Relaxed structures: Pnma MoO3(100) on Pnma Bi2S3(100)

3 cells of MoO3(100) on 1 of Bi2S3(100), with [001] along [010]; the film is strained by +2.2% and +0.4% in the plane and −0.9% along its normal. The learned potential PET-MAD placed the film on the substrate, for up to three pairs of terminations. DFT then relaxed up to 6 Å on each side of the interface, with the rest of the substrate held and the rest of the film rigid, and the same atoms of each slab alone.

The interface (16 Bi, 18 Mo, 54 O and 24 S atoms), relaxed in r2SCAN+rVV10:
112
Lattice="3.9862 0 0 0 11.1017 0 0 0 57.6" pbc="T T F"
S 0.989 2.112 6.888
Bi 2.981 0.486 7.646
S 2.98 5.05 7.846
S 0.99 9.658 8.867
Bi 0.987 3.841 9.06
Bi 2.984 7.551 9.634
S 2.982 1.465 9.99
S 0.989 6.193 10.816
Bi 0.99 10.809 11.221
S 2.984 9.006 11.865
S 0.997 3.408 12.68
Bi 2.99 5.189 13.293
S 2.99 0.631 13.729
S 0.997 6.979 14.561
Bi 0.997 1.936 14.952
Bi 2.99 9.166 15.284
S 2.99 4.123 15.675
S 0.997 10.471 16.506
Bi 0.997 5.913 16.943
S 2.99 7.694 17.556
S 0.997 2.143 18.369
Bi 2.99 0.362 18.982
S 2.99 4.92 19.419
S 0.997 9.674 20.251
Bi 0.997 3.615 20.642
Bi 2.99 7.487 20.973
S 2.99 1.428 21.364
S 0.997 6.182 22.196
Bi 0.997 10.739 22.633
S 2.99 8.958 23.246
S 0.99 3.445 24.033
Bi 2.982 5.259 24.683
S 2.983 0.628 25.096
S 0.99 7.045 25.877
Bi 0.99 1.994 26.264
Bi 2.982 9.381 26.859
S 2.983 4.097 27.039
S 0.989 10.628 28.055
Bi 0.989 6.032 28.228
S 2.983 7.654 29.026
O 0.985 1.944 30.999
O 1.004 5.546 31.033
O 0.979 9.293 31.006
Mo 0.779 1.895 32.656
Mo 0.772 5.591 32.699
Mo 0.776 9.296 32.657
O 3.034 1.899 32.838
O 3.03 9.29 32.844
O 3.033 5.591 32.858
O 1.097 0.05 33.174
O 1.097 3.743 33.21
O 1.097 7.436 33.189
O 1.145 1.891 34.974
O 1.146 5.593 34.967
O 1.145 9.295 34.976
O 3.195 0.043 35.301
O 3.198 3.742 35.306
O 3.196 7.444 35.304
Mo 1.471 0.042 35.496
Mo 1.475 3.737 35.496
Mo 1.473 7.449 35.496
O 1.266 0.041 37.154
O 1.266 3.742 37.154
O 1.266 7.443 37.154
O 3.258 1.892 37.736
O 3.258 5.593 37.736
O 3.258 9.294 37.736
Mo 3.456 1.881 39.4
Mo 3.456 5.581 39.4
Mo 3.456 9.282 39.4
O 1.192 1.836 39.601
O 1.192 5.536 39.601
O 1.192 9.237 39.601
O 3.126 0.018 39.92
O 3.126 3.718 39.92
O 3.126 7.419 39.92
O 3.107 1.871 41.711
O 3.107 5.572 41.711
O 3.107 9.272 41.711
O 1.052 0.047 42.036
O 1.052 3.747 42.036
O 1.052 7.448 42.036
Mo 2.776 0.016 42.233
Mo 2.776 3.716 42.233
Mo 2.776 7.417 42.233
O 2.972 0.009 43.897
O 2.972 3.71 43.897
O 2.972 7.41 43.897
O 0.978 1.857 44.484
O 0.978 5.558 44.484
O 0.978 9.258 44.484
Mo 0.782 1.858 46.146
Mo 0.782 5.558 46.146
Mo 0.782 9.259 46.146
O 3.046 1.859 46.347
O 3.046 5.56 46.347
O 3.046 9.261 46.347
O 1.107 0.009 46.664
O 1.107 3.71 46.664
O 1.107 7.41 46.664
O 1.124 1.859 48.464
O 1.124 5.56 48.464
O 1.124 9.26 48.464
O 3.179 0.01 48.813
O 3.179 3.711 48.813
O 3.179 7.411 48.813
Mo 1.45 0.011 48.996
Mo 1.45 3.711 48.996
Mo 1.45 7.412 48.996
O 1.238 0.008 50.649
O 1.238 3.708 50.649
O 1.238 7.409 50.649

The strained slab of Pnma MoO3(100) alone (18 Mo and 54 O atoms), relaxed in r2SCAN+rVV10:
72
Lattice="3.9862 0 0 0 11.1017 0 0 0 33.6" pbc="T T F"
O 1 1.896 7.039
O 1 5.597 7.039
O 1 9.298 7.039
Mo 0.792 1.896 8.692
Mo 0.792 5.597 8.692
Mo 0.792 9.297 8.692
O 3.05 1.897 8.882
O 3.05 5.597 8.881
O 3.05 9.298 8.881
O 1.119 0.047 9.216
O 1.119 3.748 9.216
O 1.119 7.448 9.216
O 1.164 1.894 11.006
O 1.164 5.594 11.006
O 1.164 9.295 11.006
O 3.216 0.044 11.333
O 3.216 3.744 11.333
O 3.216 7.445 11.333
Mo 1.493 0.043 11.525
Mo 1.493 3.744 11.525
Mo 1.493 7.444 11.525
O 1.286 0.043 13.184
O 1.286 3.744 13.184
O 1.286 7.444 13.184
O 3.278 1.894 13.766
O 3.278 5.595 13.766
O 3.278 9.295 13.766
Mo 3.476 1.882 15.429
Mo 3.476 5.583 15.429
Mo 3.476 9.284 15.429
O 1.213 1.838 15.631
O 1.213 5.538 15.631
O 1.213 9.239 15.631
O 3.147 0.019 15.95
O 3.147 3.72 15.95
O 3.147 7.42 15.95
O 3.127 1.873 17.741
O 3.127 5.573 17.741
O 3.127 9.274 17.741
O 1.072 0.049 18.066
O 1.072 3.749 18.066
O 1.072 7.45 18.066
Mo 2.796 0.018 18.263
Mo 2.796 3.718 18.263
Mo 2.796 7.419 18.263
O 2.992 0.011 19.927
O 2.992 3.712 19.927
O 2.992 7.412 19.927
O 0.998 1.859 20.514
O 0.998 5.559 20.514
O 0.998 9.26 20.514
Mo 0.803 1.86 22.176
Mo 0.803 5.56 22.176
Mo 0.803 9.261 22.176
O 3.066 1.861 22.376
O 3.066 5.562 22.376
O 3.066 9.262 22.376
O 1.128 0.011 22.694
O 1.128 3.711 22.694
O 1.128 7.412 22.694
O 1.145 1.861 24.494
O 1.145 5.561 24.494
O 1.145 9.262 24.494
O 3.199 0.012 24.842
O 3.199 3.712 24.842
O 3.199 7.413 24.842
Mo 1.47 0.012 25.026
Mo 1.47 3.713 25.026
Mo 1.47 7.414 25.026
O 1.258 0.009 26.678
O 1.258 3.71 26.678
O 1.258 7.411 26.678
